Relaxed structures from a DFT study of the MnP-type NiSi(010) / about 10 Å of melt-quenched TiN / MnP-type NiSi(010) junction

They can include metastable forms and reference structures, such as a clean host or a free molecule. Learned potentials proposed many of the starting structures, and made any amorphous part.

One of the parted halves (39 N, 42 Ni, 42 Si and 39 Ti atoms, net moment 1.6 μB), relaxed in r2SCAN with the first 36 atoms held:
162
Lattice="7.5598 0 0 -2.807 11.2978 0 0 0 46" pbc="T T F"
Si 1.579 0.156 6.5
Si 6.043 0.783 6.5
Ni 2.607 2.285 6.5
Ni 0.377 3.708 6.5
Si 5.684 3.922 6.5
Si 2.587 4.549 6.5
Ni -0.849 6.051 6.5
Ni 4.482 7.474 6.5
Si 2.228 7.688 6.5
Si -0.868 8.315 6.5
Ni 3.255 9.817 6.5
Ni 1.026 11.24 6.5
Ni 0 0 8.172
Si 4.124 1.502 8.172
Si 1.027 2.13 8.172
Ni 6.333 2.343 8.172
Ni 4.104 3.766 8.172
Si 0.668 5.268 8.172
Si 5.132 5.896 8.172
Ni 2.878 6.109 8.172
Ni 0.649 7.532 8.172
Si 4.772 9.034 8.172
Si 1.676 9.662 8.172
Ni -0.578 9.875 8.172
Si 1.579 0.156 9.844
Si 6.043 0.783 9.844
Ni 2.607 2.285 9.844
Ni 0.377 3.708 9.844
Si 5.684 3.922 9.844
Si 2.587 4.549 9.844
Ni -0.849 6.051 9.844
Ni 4.482 7.474 9.844
Si 2.228 7.688 9.844
Si -0.868 8.315 9.844
Ni 3.255 9.817 9.844
Ni 1.026 11.24 9.844
Si 4.116 1.501 11.534
Si 1.028 2.141 11.522
Ni 6.331 2.346 11.504
Ni 4.095 3.772 11.521
Si 0.676 5.269 11.505
Si 5.12 5.893 11.498
Ni 2.873 6.113 11.496
Ni 0.644 7.531 11.492
Si 4.766 9.029 11.518
Si 1.676 9.66 11.527
Ni -0.579 9.878 11.515
Ni -2.803 11.295 11.497
Ni -0.851 6.058 13.137
Si 1.576 0.146 13.186
Si 6.085 0.76 13.168
Ni 2.599 2.313 13.199
Ni 0.374 3.734 13.182
Si 5.672 3.95 13.182
Si 2.587 4.594 13.216
Ni 4.48 7.453 13.182
Si 2.213 7.618 13.192
Si -0.871 8.304 13.165
Ni 3.264 9.783 13.189
Ni 1.037 11.234 13.22
Si 4.222 1.614 14.736
Si 0.975 2.085 14.781
Ni 6.348 2.355 14.822
Si 0.629 5.327 14.85
Si 4.812 9.017 14.831
Si 1.623 9.53 14.751
Ni 0.02 0 14.895
Ni 4.115 3.853 14.867
Si 5.161 5.891 14.874
Ni 0.598 7.537 14.881
Ni -0.614 9.835 14.863
Ni 2.849 6.092 14.96
Ni 1.081 11.23 16.111
Ni 2.652 2.353 16.182
Ni 3.233 9.739 16.243
Ni 0.411 3.691 16.347
Ni 4.504 7.462 16.406
Si 1.764 0.171 16.457
Si 5.959 0.632 16.459
Si 5.825 3.911 16.452
Ni -0.855 6.043 16.564
Si 2.256 7.679 16.574
Si -0.903 8.286 16.592
Si 2.409 4.542 16.655
Ti 0.567 1.763 17.878
N 6.237 1.251 18.052
Ti 1.238 9.625 18.134
Ti 3.598 1.447 18.298
N -0.757 9.066 18.277
Ti 4.555 4.524 18.44
N 2.545 4.989 18.382
Ti 4.681 9.098 18.367
Ti 0.411 4.914 18.869
Ti -0.996 7.087 19.001
Ti 2.651 6.941 19.081
N 1.825 1.618 19.358
N 2.643 9.036 19.357
N 4.34 2.927 19.52
N 4.635 7.489 19.545
N 1.155 11.262 19.544
Ti 3.187 11.268 19.453
N 5.981 5.218 19.603
N 0.767 6.706 19.926
Ti -0.716 10.523 19.952
N 4.905 10.476 19.961
Ti 2.494 3.556 20.109
N 0.478 3.751 20.633
Ti 6.027 3.581 20.739
N 6.186 1.411 20.912
Ti 4.059 8.894 20.897
Ti 0.622 1.756 21.024
Ti 4.744 6.124 21.042
Ti 1.247 8.468 21.007
Ti 4.156 1.409 21.059
N 2.975 5.298 21.213
N -0.35 9.491 21.613
Ti 1.133 5.65 21.696
N 2.727 2.572 21.817
N 2.545 9.791 21.922
N 5.516 4.614 22.34
N 4.659 7.659 22.402
Ti 6.27 0.22 22.621
N 1.598 7.384 22.566
Ti 3.629 4.137 22.787
N 0.401 1.368 22.93
N 4.464 0.817 23.119
Ti 0.919 10.257 23.113
Ti -1.667 9.26 23.23
Ti 3.077 8.569 23.446
Ti 2.451 1.604 23.477
Ti -0.19 3.347 23.581
N 0.357 5.214 23.612
Ti 5.391 6.313 23.738
N 4.191 10.13 24.038
N -0.668 10.926 24.045
Ti 0.671 7.057 24.186
N 3.622 5.541 24.326
N -1.084 7.9 24.413
N 3.486 2.937 24.524
Ti 0.477 0.405 24.82
N 6.088 3.004 24.941
N 1.506 9.266 24.887
Ti 4.942 1.375 25.047
Ti 1.863 4.506 24.987
N 1.118 2.479 25.236
Ti 4.745 4.218 25.558
Ti -0.011 10.412 25.817
N 1.464 6.292 25.928
Ti 3.73 10.078 26.01
N 5.553 5.996 26.138
N 6.533 0.769 26.226
Ti 3.508 6.249 26.211
N -1.9 10.096 26.262
N 3.594 0.703 26.386
Ti 2.785 2.464 26.403
Ti -0.394 2.556 26.398
Ti -1.873 8.1 26.353
Ti 1.609 8.127 26.527
N 3.174 4.296 26.802
N 3.614 8.202 26.75
Ti -0.24 5.938 26.921
N -0.194 7.844 27.331

One of the parted halves (42 Ni and 42 Si atoms), relaxed in r2SCAN with the first 36 atoms held:
84
Lattice="7.5598 0 0 -2.807 11.2978 0 0 0 46" pbc="T T F"
Si 5.831 0.373 35.072
Ni 3.578 0.586 35.072
Ni 1.348 2.009 35.072
Si 5.472 3.511 35.072
Si 2.376 4.138 35.072
Ni 0.122 4.352 35.072
Ni 5.453 5.775 35.072
Si 2.016 7.277 35.072
Si -1.08 7.904 35.072
Ni 4.226 8.118 35.072
Ni 1.997 9.541 35.072
Si -1.439 11.043 35.072
Ni 7.411 0.528 36.744
Ni 5.181 1.951 36.744
Si 2.928 2.164 36.744
Si -0.169 2.792 36.744
Ni 3.955 4.294 36.744
Ni 1.726 5.717 36.744
Si -0.528 5.93 36.744
Si 3.936 6.558 36.744
Ni 0.499 8.06 36.744
Ni -1.73 9.483 36.744
Si 3.576 9.696 36.744
Si 0.48 10.324 36.744
Si 5.831 0.373 38.416
Ni 3.578 0.586 38.416
Ni 1.348 2.009 38.416
Si 5.472 3.511 38.416
Si 2.376 4.138 38.416
Ni 0.122 4.352 38.416
Ni 5.453 5.775 38.416
Si 2.016 7.277 38.416
Si -1.08 7.904 38.416
Ni 4.226 8.118 38.416
Ni 1.997 9.541 38.416
Si -1.439 11.043 38.416
Si 5.782 0.303 28.466
Ni 3.552 0.601 28.546
Ni 1.328 2.027 28.55
Si 5.544 3.552 28.468
Si 2.323 4.064 28.471
Ni 0.097 4.368 28.549
Ni 5.44 5.799 28.547
Si 2.086 7.321 28.471
Si -1.126 7.835 28.465
Ni 4.203 8.136 28.548
Ni 1.978 9.564 28.547
Si -1.37 11.081 28.464
Ni 7.397 0.522 30.081
Ni 5.185 1.96 30.079
Si 2.937 2.152 30.076
Si -0.164 2.778 30.078
Ni 3.943 4.288 30.077
Ni 1.73 5.727 30.078
Si -0.518 5.923 30.077
Si 3.944 6.544 30.075
Ni 0.486 8.055 30.081
Ni -1.728 9.493 30.08
Si 3.583 9.689 30.077
Si 0.485 10.312 30.078
Si 5.824 0.363 31.731
Si 5.478 3.514 31.73
Si 2.369 4.13 31.729
Si 2.024 7.28 31.729
Si -1.087 7.896 31.73
Si -1.432 11.046 31.73
Ni 3.576 0.589 31.771
Ni 1.345 2.008 31.77
Ni 0.12 4.354 31.77
Ni 5.448 5.774 31.77
Ni 4.224 8.12 31.769
Ni 1.992 9.54 31.772
Ni 7.413 0.521 33.404
Ni 5.187 1.945 33.404
Si 2.934 2.174 33.417
Si -0.179 2.785 33.417
Ni 3.958 4.287 33.403
Ni 1.732 5.711 33.404
Si -0.522 5.939 33.417
Si 3.924 6.552 33.417
Ni 0.502 8.053 33.403
Ni -1.724 9.477 33.404
Si 3.582 9.705 33.417
Si 0.468 10.318 33.418

One of the parted halves (42 Ni and 42 Si atoms), relaxed in r2SCAN with the first 36 atoms held:
84
Lattice="7.5598 0 0 -2.807 11.2978 0 0 0 46" pbc="T T F"
Si 1.579 0.156 6.5
Si 6.043 0.783 6.5
Ni 2.607 2.285 6.5
Ni 0.377 3.708 6.5
Si 5.684 3.922 6.5
Si 2.587 4.549 6.5
Ni -0.849 6.051 6.5
Ni 4.482 7.474 6.5
Si 2.228 7.688 6.5
Si -0.868 8.315 6.5
Ni 3.255 9.817 6.5
Ni 1.026 11.24 6.5
Ni 0 0 8.172
Si 4.124 1.502 8.172
Si 1.027 2.13 8.172
Ni 6.333 2.343 8.172
Ni 4.104 3.766 8.172
Si 0.668 5.268 8.172
Si 5.132 5.896 8.172
Ni 2.878 6.109 8.172
Ni 0.649 7.532 8.172
Si 4.772 9.034 8.172
Si 1.676 9.662 8.172
Ni -0.578 9.875 8.172
Si 1.579 0.156 9.844
Si 6.043 0.783 9.844
Ni 2.607 2.285 9.844
Ni 0.377 3.708 9.844
Si 5.684 3.922 9.844
Si 2.587 4.549 9.844
Ni -0.849 6.051 9.844
Ni 4.482 7.474 9.844
Si 2.228 7.688 9.844
Si -0.868 8.315 9.844
Ni 3.255 9.817 9.844
Ni 1.026 11.24 9.844
Ni 7.557 0.008 11.513
Si 4.135 1.508 11.5
Si 1.021 2.12 11.5
Ni 6.327 2.349 11.512
Ni 4.102 3.773 11.513
Si 0.679 5.275 11.499
Si 5.125 5.887 11.5
Ni 2.872 6.115 11.512
Ni 0.645 7.54 11.513
Si 4.784 9.04 11.499
Si 1.67 9.654 11.5
Ni -0.584 9.881 11.513
Ni 2.611 2.286 13.146
Ni 0.38 3.706 13.145
Ni -0.844 6.052 13.145
Ni 4.484 7.472 13.147
Ni 3.26 9.818 13.146
Ni 1.028 11.238 13.148
Si 1.586 0.164 13.187
Si 6.037 0.78 13.187
Si 5.691 3.931 13.186
Si 2.581 4.545 13.186
Si 2.235 7.697 13.185
Si -0.876 8.313 13.187
Ni 0.014 0.005 14.838
Si 4.119 1.516 14.84
Si 1.019 2.14 14.84
Ni 6.332 2.334 14.836
Ni 4.117 3.772 14.837
Si 0.664 5.28 14.837
Si 5.123 5.903 14.839
Ni 2.874 6.101 14.835
Ni 0.662 7.536 14.835
Si 4.764 9.047 14.842
Si 1.667 9.669 14.84
Ni -0.581 9.866 14.841
Si 1.632 0.231 16.448
Si 5.974 0.742 16.448
Ni 2.625 2.267 16.369
Ni 0.403 3.694 16.37
Ni -0.83 6.026 16.368
Ni 4.504 7.455 16.369
Si -0.939 8.269 16.446
Ni 3.269 9.793 16.371
Ni 1.053 11.225 16.369
Si 5.733 3.989 16.45
Si 2.518 4.513 16.451
Si 2.275 7.755 16.452

One of the parted halves (39 N, 42 Ni, 42 Si and 39 Ti atoms), relaxed in r2SCAN with the first 36 atoms held:
162
Lattice="7.5598 0 0 -2.807 11.2978 0 0 0 46" pbc="T T F"
Si 3.175 0.174 35.24
Si 0.079 0.801 35.24
Ni 4.202 2.304 35.24
Ni 1.973 3.726 35.24
Si -0.281 3.94 35.24
Si 4.183 4.567 35.24
Ni 0.747 6.069 35.24
Ni -1.483 7.492 35.24
Si 3.823 7.706 35.24
Si 0.727 8.333 35.24
Ni 4.851 9.835 35.24
Ni 2.622 11.258 35.24
Ni 1.596 0.018 36.912
Si 5.719 1.521 36.912
Si 2.623 2.148 36.912
Ni 0.369 2.361 36.912
Ni 5.7 3.784 36.912
Si 2.263 5.286 36.912
Si -0.833 5.914 36.912
Ni 4.473 6.127 36.912
Ni 2.244 7.55 36.912
Si -1.192 9.052 36.912
Si 3.271 9.68 36.912
Ni 1.018 9.893 36.912
Si 3.175 0.174 38.584
Si 0.079 0.801 38.584
Ni 4.202 2.304 38.584
Ni 1.973 3.726 38.584
Si -0.281 3.94 38.584
Si 4.183 4.567 38.584
Ni 0.747 6.069 38.584
Ni -1.483 7.492 38.584
Si 3.823 7.706 38.584
Si 0.727 8.333 38.584
Ni 4.851 9.835 38.584
Ni 2.622 11.258 38.584
N 4.466 4.324 17.932
N -0.556 8.979 18.055
Ti -2.317 9.457 18.104
Ti 1.008 4.955 18.371
N 1.541 6.82 18.404
Ti 3.636 5.905 18.501
N 4.445 7.741 18.537
N 6.598 2.037 18.652
Ti -0.865 7.18 18.817
Ti 3.2 3.196 18.888
Ti 2.491 8.479 18.904
N 3.058 1.177 18.983
Ti 0.825 1.516 19.108
Ti 5.9 3.803 19.15
N 2.027 10.342 19.184
Ti 0.017 10.567 19.191
N -2.094 10.854 19.301
Ti 5.135 1.003 19.474
N 2.428 4.83 19.823
N -0.229 5.047 19.869
N 4.547 2.927 20.333
Ti 1.218 6.58 20.526
Ti 4.718 7.764 20.656
N -0.683 7.395 20.796
N 2.593 8.182 20.792
Ti 1.105 3.668 20.918
N 0.953 1.654 21.036
Ti 3.202 1.475 21.284
Ti 1.912 10.071 21.312
N -0.027 10.463 21.252
Ti -1.925 10.969 21.323
N 5.286 0.697 21.52
Ti 3.586 4.837 21.498
Ti -1.214 5.546 21.753
Ti 5.834 2.674 21.896
N 5.043 9.135 21.957
N 4.474 6.504 22.132
N 2.529 3.354 22.288
N 1.874 5.967 22.432
N -0.139 3.752 22.473
Ti -0.769 8.368 22.579
Ti 2.874 7.58 22.688
N 5.01 4.22 22.856
Ti 1.191 2.06 23.08
N 2.366 9.661 23.195
N 0.383 0.277 23.421
N 3.046 1.123 23.372
N -0.704 6.483 23.485
Ti 4.875 0.494 23.634
Ti 0.75 5.019 23.685
Ti 4.55 9.789 23.705
Ti 3.791 3.044 23.796
Ti 4.83 5.847 24.18
N -1.293 9.064 24.547
Ti -0.592 10.974 24.48
N 3.596 7.607 24.622
N 1.016 2.788 24.868
N 5.406 2.011 24.972
N 3.463 4.674 25.131
Ti 2.295 9.281 25.151
Ti -0.459 7.156 25.339
Ti -0.101 1.036 25.401
N 1.116 10.844 25.421
N 3.705 10.544 25.511
N 0.906 5.53 25.649
N 5.874 5.56 25.899
Ti 2.568 6.533 25.923
Ti 1.969 3.752 26.146
Ti 4.965 3.817 26.234
N 1.141 8.157 26.24
N -1.361 11.198 26.275
Ti 5.091 9.474 26.375
Ti 4.827 0.908 26.553
N 3.381 2.321 26.759
Ti 0.151 9.901 27.009
Ti -0.267 5.402 27.329
N 6.987 1.441 27.361
Ti 1.84 1.271 27.671
Si 1.011 7.704 28.02
Si -0.349 3.071 28.066
Si 3.978 7.761 28.234
Ni 2.506 6.064 28.279
Ni 2.522 9.706 28.302
Ni -1.24 7.66 28.391
Si 4.045 4.555 28.543
Ni 4.056 2.356 28.621
Si 6.949 0.384 28.772
Ni 1.746 3.719 28.758
Si 3.79 0.111 28.868
Ni 4.991 9.715 28.902
Ni 5.776 3.866 29.925
Si -0.817 6.048 30.09
Ni 4.472 6.18 30.108
Ni 1.648 0.008 30.181
Ni 0.276 2.264 30.217
Ni 2.3 7.631 30.207
Si 5.571 1.591 30.258
Si 2.542 2.155 30.28
Si 2.144 5.335 30.336
Si -0.987 8.946 30.255
Si 3.266 9.666 30.431
Ni 1.051 9.914 30.486
Si -0.346 3.915 31.771
Si 4.246 4.604 31.794
Si 3.145 0.217 31.918
Si 0.109 0.78 31.914
Ni 1.955 3.734 31.912
Ni 0.693 6.033 31.905
Si 3.841 7.672 31.898
Si 0.747 8.251 31.932
Ni 4.934 9.818 31.887
Ni 5.434 0.012 31.982
Ni 4.163 2.333 31.981
Ni -1.485 7.438 31.952
Ni 5.685 3.807 33.544
Ni 1.588 0.013 33.594
Si 5.736 1.556 33.597
Si 2.588 2.148 33.605
Ni 0.353 2.388 33.567
Si 2.27 5.284 33.567
Si -0.846 5.879 33.589
Ni 4.461 6.119 33.574
Ni 2.247 7.541 33.597
Si -1.182 9.046 33.578
Si 3.295 9.671 33.553
Ni 1.022 9.89 33.553

One of the parted halves (39 N, 42 Ni, 42 Si and 39 Ti atoms, net moment 0.6 μB), relaxed in r2SCAN with the first 36 atoms held:
162
Lattice="7.5598 0 0 -2.807 11.2978 0 0 0 46" pbc="T T F"
Si 3.175 0.174 35.24
Si 0.079 0.801 35.24
Ni 4.202 2.304 35.24
Ni 1.973 3.726 35.24
Si -0.281 3.94 35.24
Si 4.183 4.567 35.24
Ni 0.747 6.069 35.24
Ni -1.483 7.492 35.24
Si 3.823 7.706 35.24
Si 0.727 8.333 35.24
Ni 4.851 9.835 35.24
Ni 2.622 11.258 35.24
Ni 1.596 0.018 36.912
Si 5.719 1.521 36.912
Si 2.623 2.148 36.912
Ni 0.369 2.361 36.912
Ni 5.7 3.784 36.912
Si 2.263 5.286 36.912
Si -0.833 5.914 36.912
Ni 4.473 6.127 36.912
Ni 2.244 7.55 36.912
Si -1.192 9.052 36.912
Si 3.271 9.68 36.912
Ni 1.018 9.893 36.912
Si 3.175 0.174 38.584
Si 0.079 0.801 38.584
Ni 4.202 2.304 38.584
Ni 1.973 3.726 38.584
Si -0.281 3.94 38.584
Si 4.183 4.567 38.584
Ni 0.747 6.069 38.584
Ni -1.483 7.492 38.584
Si 3.823 7.706 38.584
Si 0.727 8.333 38.584
Ni 4.851 9.835 38.584
Ni 2.622 11.258 38.584
N 4.462 4.322 17.941
N -0.548 8.982 18.068
Ti -2.331 9.454 18.09
Ti 0.996 4.95 18.367
N 1.536 6.817 18.417
Ti 3.628 5.903 18.507
N 4.44 7.737 18.546
N 6.588 2.021 18.659
Ti -0.834 7.181 18.797
Ti 3.196 3.188 18.892
Ti 2.479 8.477 18.907
N 3.043 1.17 18.991
Ti 0.81 1.495 19.122
Ti 5.903 3.795 19.142
N 2.016 10.339 19.205
Ti 0.004 10.555 19.202
N -2.096 10.844 19.33
Ti 5.122 0.997 19.48
N 2.432 4.822 19.82
N -0.228 5.034 19.884
N 4.544 2.921 20.34
Ti 1.215 6.579 20.531
Ti 4.73 7.747 20.652
N -0.692 7.39 20.788
N 2.592 8.177 20.793
Ti 1.1 3.663 20.911
N 0.942 1.648 21.043
Ti 3.196 1.469 21.291
Ti 1.907 10.063 21.319
N -0.034 10.445 21.271
Ti -1.929 10.964 21.345
N 5.279 0.689 21.528
Ti 3.589 4.826 21.496
Ti -1.218 5.544 21.754
Ti 5.83 2.667 21.896
N 5.03 9.13 21.956
N 4.473 6.495 22.133
N 2.526 3.35 22.291
N 1.877 5.968 22.437
N -0.14 3.747 22.476
Ti -0.769 8.377 22.565
Ti 2.881 7.577 22.685
N 5.011 4.213 22.857
Ti 1.186 2.061 23.085
N 2.361 9.654 23.201
N 0.382 0.27 23.428
N 3.042 1.12 23.378
N -0.702 6.484 23.482
Ti 4.87 0.49 23.639
Ti 0.751 5.017 23.682
Ti 4.547 9.777 23.713
Ti 3.79 3.041 23.799
Ti 4.829 5.843 24.179
N -1.289 9.061 24.547
Ti -0.596 10.97 24.485
N 3.601 7.612 24.624
N 1.015 2.783 24.875
N 5.408 2.006 24.973
N 3.462 4.673 25.132
Ti 2.295 9.279 25.155
Ti -0.462 7.152 25.336
Ti -0.105 1.031 25.403
N 1.114 10.841 25.424
N 3.702 10.542 25.518
N 0.905 5.527 25.646
N 5.873 5.559 25.898
Ti 2.568 6.532 25.921
Ti 1.968 3.753 26.148
Ti 4.966 3.815 26.235
N 1.139 8.152 26.239
N -1.363 11.194 26.279
Ti 5.089 9.468 26.38
Ti 4.827 0.904 26.556
N 3.382 2.32 26.761
Ti 0.149 9.898 27.01
Ti -0.269 5.402 27.328
N 6.987 1.439 27.364
Ti 1.841 1.269 27.671
Si 1.01 7.702 28.02
Si -0.349 3.071 28.067
Si 3.98 7.758 28.234
Ni 2.507 6.063 28.277
Ni 2.521 9.701 28.304
Ni -1.24 7.66 28.392
Si 4.047 4.553 28.542
Ni 4.057 2.354 28.623
Si 6.949 0.384 28.775
Ni 1.747 3.718 28.757
Si 3.79 0.109 28.868
Ni 4.989 9.714 28.906
Ni 5.777 3.866 29.927
Si -0.816 6.048 30.09
Ni 4.472 6.18 30.108
Ni 1.648 0.008 30.182
Ni 0.277 2.265 30.219
Ni 2.3 7.63 30.206
Si 5.572 1.591 30.26
Si 2.542 2.155 30.281
Si 2.144 5.335 30.336
Si -0.986 8.945 30.256
Si 3.265 9.667 30.432
Ni 1.051 9.914 30.488
Si -0.345 3.915 31.772
Si 4.246 4.604 31.794
Si 3.145 0.217 31.919
Si 0.109 0.78 31.915
Ni 1.955 3.734 31.912
Ni 0.693 6.033 31.905
Si 3.841 7.671 31.897
Si 0.747 8.25 31.933
Ni 4.934 9.817 31.887
Ni 5.434 0.012 31.984
Ni 4.163 2.333 31.982
Ni -1.485 7.438 31.952
Ni 5.685 3.808 33.544
Ni 1.588 0.013 33.595
Si 5.736 1.556 33.598
Si 2.588 2.148 33.605
Ni 0.354 2.388 33.567
Si 2.27 5.284 33.567
Si -0.846 5.879 33.589
Ni 4.461 6.119 33.574
Ni 2.247 7.541 33.597
Si -1.182 9.046 33.578
Si 3.295 9.671 33.553
Ni 1.023 9.889 33.553

One of the parted halves (42 Ni and 41 Si atoms), relaxed in r2SCAN with the first 36 atoms held:
83
Lattice="7.5598 0 0 -2.807 11.2978 0 0 0 46" pbc="T T F"
Si 1.579 0.156 6.5
Si 6.043 0.783 6.5
Ni 2.607 2.285 6.5
Ni 0.377 3.708 6.5
Si 5.684 3.922 6.5
Si 2.587 4.549 6.5
Ni -0.849 6.051 6.5
Ni 4.482 7.474 6.5
Si 2.228 7.688 6.5
Si -0.868 8.315 6.5
Ni 3.255 9.817 6.5
Ni 1.026 11.24 6.5
Ni 0 0 8.172
Si 4.124 1.502 8.172
Si 1.027 2.13 8.172
Ni 6.333 2.343 8.172
Ni 4.104 3.766 8.172
Si 0.668 5.268 8.172
Si 5.132 5.896 8.172
Ni 2.878 6.109 8.172
Ni 0.649 7.532 8.172
Si 4.772 9.034 8.172
Si 1.676 9.662 8.172
Ni -0.578 9.875 8.172
Si 1.579 0.156 9.844
Si 6.043 0.783 9.844
Ni 2.607 2.285 9.844
Ni 0.377 3.708 9.844
Si 5.684 3.922 9.844
Si 2.587 4.549 9.844
Ni -0.849 6.051 9.844
Ni 4.482 7.474 9.844
Si 2.228 7.688 9.844
Si -0.868 8.315 9.844
Ni 3.255 9.817 9.844
Ni 1.026 11.24 9.844
Ni 7.551 0.023 11.507
Si 4.118 1.53 11.495
Si 1.042 2.153 11.531
Ni 6.332 2.358 11.504
Ni 4.097 3.775 11.527
Si 0.687 5.263 11.505
Si 5.125 5.873 11.495
Ni 2.873 6.104 11.514
Ni 0.648 7.523 11.495
Si 4.77 9.047 11.494
Si 1.664 9.642 11.489
Ni -0.59 9.876 11.51
Si 1.588 0.209 13.135
Ni -0.848 6.026 13.145
Ni 4.478 7.448 13.126
Si -0.883 8.256 13.124
Ni 3.245 9.823 13.118
Ni 1.022 11.248 13.095
Si 5.975 0.813 13.175
Ni 2.616 2.273 13.242
Ni 0.395 3.731 13.168
Si 5.69 3.897 13.196
Si 2.611 4.542 13.225
Si 2.236 7.699 13.173
Ni -0.59 9.867 14.61
Ni 4.706 11.295 14.672
Si 0.916 2.06 14.833
Ni 6.267 2.353 14.825
Si 0.679 5.34 14.84
Si 5.115 5.903 14.847
Ni 0.688 7.59 14.832
Si 4.806 9.058 14.768
Si 1.661 9.778 14.81
Ni 4.142 3.707 14.879
Ni 2.889 6.129 14.874
Si 4.227 1.327 15.016
Ni 2.557 2.115 16.263
Ni 0.401 3.693 16.285
Si 2.512 4.371 16.334
Ni -0.826 6.136 16.328
Ni 4.579 7.529 16.335
Ni 3.323 9.894 16.256
Si 5.8 4.054 16.404
Si 2.362 7.898 16.358
Si -0.869 8.481 16.43
Ni 0.72 11.009 16.414
Si 1.325 0.071 16.468

One of the parted halves (39 N, 42 Ni, 43 Si and 39 Ti atoms), relaxed in r2SCAN with the first 36 atoms held:
163
Lattice="7.5598 0 0 -2.807 11.2978 0 0 0 46" pbc="T T F"
Ni 4.38 0.968 34.821
Si 2.126 1.181 34.821
Si 6.59 1.808 34.821
Ni 3.153 3.311 34.821
Ni 0.924 4.734 34.821
Si 6.23 4.947 34.821
Si 3.134 5.574 34.821
Ni -0.302 7.077 34.821
Ni 5.028 8.5 34.821
Si 2.775 8.713 34.821
Si -0.322 9.34 34.821
Ni 3.802 10.843 34.821
Ni 0.547 1.025 36.493
Si 4.67 2.528 36.493
Si 1.574 3.155 36.493
Ni -0.68 3.369 36.493
Ni 4.651 4.791 36.493
Si 1.215 6.294 36.493
Si 5.678 6.921 36.493
Ni 3.424 7.135 36.493
Ni 1.195 8.557 36.493
Si -2.241 10.06 36.493
Si 2.223 10.687 36.493
Ni -0.031 10.9 36.493
Ni 4.38 0.968 38.165
Si 2.126 1.181 38.165
Si 6.59 1.808 38.165
Ni 3.153 3.311 38.165
Ni 0.924 4.734 38.165
Si 6.23 4.947 38.165
Si 3.134 5.574 38.165
Ni -0.302 7.077 38.165
Ni 5.028 8.5 38.165
Si 2.775 8.713 38.165
Si -0.322 9.34 38.165
Ni 3.802 10.843 38.165
Si 7.043 0.195 17.262
N 5.275 0.273 17.746
N 4.813 3.734 17.909
Ti 0.984 6.278 17.972
N 5.33 6.664 18.046
N 1.969 7.912 18.029
N 2.424 5.273 18.315
Ti 2.835 9.656 18.441
Ti 5.733 2.171 18.471
Ti 0.908 1.655 18.809
N -0.218 3.442 18.77
Ti 5.983 4.993 18.781
Ti 3.594 6.831 18.772
Ti 3.699 0.27 18.954
N -0.675 9.264 19.086
Ti 3.482 3.945 19.221
Ti -2.142 10.335 19.322
N 4.15 8.748 19.636
N -0.026 6.402 19.69
Ti -1.689 7.649 19.715
Ti 0.836 8.367 19.679
N 4.199 2.006 19.816
N 2.057 0.542 20.127
N 7.027 1.199 20.05
N 1.846 10.247 20.06
N 4.584 5.247 20.2
Ti 0.149 3.276 20.683
N 1.954 4.195 21.104
Ti 5.526 1.338 21.291
Ti 1.274 6.074 21.287
Ti 2.937 8.868 21.351
Ti 0.328 10.549 21.397
Ti 2.807 2.193 21.457
Ti 0.594 0.602 21.583
N 5.965 3.269 21.691
Ti 6.192 5.446 21.729
N 5.585 7.35 21.686
N 0.974 8.52 21.799
Ti 3.651 4.915 21.973
N 2.901 6.746 22.148
N -1.461 10.099 22.126
N 3.786 0.7 22.541
N 1.033 2.175 22.451
Ti -0.787 8.349 22.693
N 6.591 0.351 22.757
N 0.262 5.984 22.961
N 3.266 3.405 23.342
Ti 1.267 3.958 23.287
N 3.328 9.045 23.313
Ti 4.371 7.151 23.433
Ti 5.331 3.254 23.47
N 5.115 5.263 23.544
Ti 1.718 7.721 23.588
Ti -2.552 10.285 23.748
Ti 2.27 10.939 23.731
Ti 2.935 1.712 24.439
N -0.442 3.484 24.444
N -1.898 8.487 24.402
Ti 7.122 1.491 24.587
Ti -0.666 5.39 24.714
N 1.372 0.352 24.82
N 4.97 1.562 24.757
Ti 3.623 4.746 25.061
N 1.507 4.944 25.131
N 1.412 9.236 25.074
N 3.396 6.772 25.267
N 3.66 10.792 25.413
Ti 3.602 8.759 25.483
Ti -0.43 8.651 25.686
N 3.074 2.957 26.136
N -0.224 6.853 26.107
Ti 1.122 3.326 26.214
Ti 5.017 2.655 26.362
N 5.406 4.72 26.382
Ti 1.662 6.384 26.368
Ti 1.977 10.517 26.541
N -0.365 1.928 26.594
Ti -2.273 11.275 26.571
Ti 4.643 6.56 27.021
Si 6.28 4.845 27.966
Ni -0.393 7.111 28.045
Ni 5.211 8.785 27.955
Si 2.936 8.667 28.06
Si -0.22 9.561 28.088
Si 2.241 0.99 28.201
Si 6.634 1.635 28.231
Ni 3.07 3.1 28.156
Ni 0.87 4.651 28.337
Si 2.929 5.368 28.337
Ni 4.457 0.922 28.46
Ni 3.79 10.761 28.587
Ni 4.667 4.881 29.687
Si 5.678 7.067 29.706
Ni 1.185 8.554 29.744
Si 4.626 2.655 29.833
Si 1.564 3.058 29.826
Ni -0.721 3.353 29.757
Si 1.121 6.357 29.763
Ni 3.411 7.144 29.789
Ni 0.572 0.986 29.891
Si -2.121 9.985 29.872
Si 2.155 10.586 29.971
Ni -0.014 10.89 29.982
Ni 0.907 4.742 31.41
Si 6.192 4.962 31.421
Ni 4.39 1.007 31.465
Si 2.131 1.223 31.53
Si 6.591 1.813 31.475
Ni 3.139 3.341 31.542
Si 3.135 5.591 31.455
Ni -0.316 7.045 31.494
Ni 5.049 8.454 31.54
Si 2.777 8.649 31.482
Si -0.307 9.28 31.543
Ni 3.824 10.81 31.47
Ni -0.698 3.386 33.136
Si 1.208 6.269 33.132
Si 2.234 10.687 33.134
Ni 0.541 1.034 33.161
Si 4.68 2.533 33.152
Si 1.541 3.187 33.164
Ni 4.641 4.8 33.151
Si 5.677 6.886 33.17
Ni 3.419 7.123 33.164
Ni 1.201 8.54 33.177
Si -2.242 10.066 33.159
Ni -0.023 10.903 33.151
